Relaxed crystal structures

Ni5S8 (F-43m), relaxed in r2SCAN+rVV10:
{"group": "F-43m", "cell": {"a": 9.337}, "sites": [["Ni", "4a", 0, 0, 0], ["Ni", "16e", 0.3771, 0.3771, 0.3771], ["S", "16e", 0.1337, 0.1337, 0.1337], ["S", "16e", 0.6161, 0.6161, 0.6161]]}

Bi5S8 (F-43m), relaxed in r2SCAN+rVV10:
{"group": "F-43m", "cell": {"a": 11.56}, "sites": [["Bi", "4a", 0, 0, 0], ["Bi", "16e", 0.3828, 0.3828, 0.3828], ["S", "16e", 0.1293, 0.1293, 0.1293], ["S", "16e", 0.6178, 0.6178, 0.6178]]}

Ni5Se8 (F-43m), relaxed in r2SCAN+rVV10:
{"group": "F-43m", "cell": {"a": 9.832}, "sites": [["Ni", "4a", 0, 0, 0], ["Ni", "16e", 0.3779, 0.3779, 0.3779], ["Se", "16e", 0.1337, 0.1337, 0.1337], ["Se", "16e", 0.6177, 0.6177, 0.6177]]}

Re4As5S4 (F-43m), relaxed in r2SCAN+rVV10:
{"group": "F-43m", "cell": {"a": 9.896}, "sites": [["Re", "16e", 0.401, 0.401, 0.401], ["As", "4a", 0, 0, 0], ["As", "16e", 0.1439, 0.1439, 0.1439], ["S", "16e", 0.6319, 0.6319, 0.6319]]}

Ca8N5 (F-43m), relaxed in r2SCAN+rVV10:
{"group": "F-43m", "cell": {"a": 10.164}, "sites": [["Ca", "16e", 0.1349, 0.1349, 0.1349], ["Ca", "16e", 0.6096, 0.6096, 0.6096], ["N", "4a", 0, 0, 0], ["N", "16e", 0.3775, 0.3775, 0.3775]]}
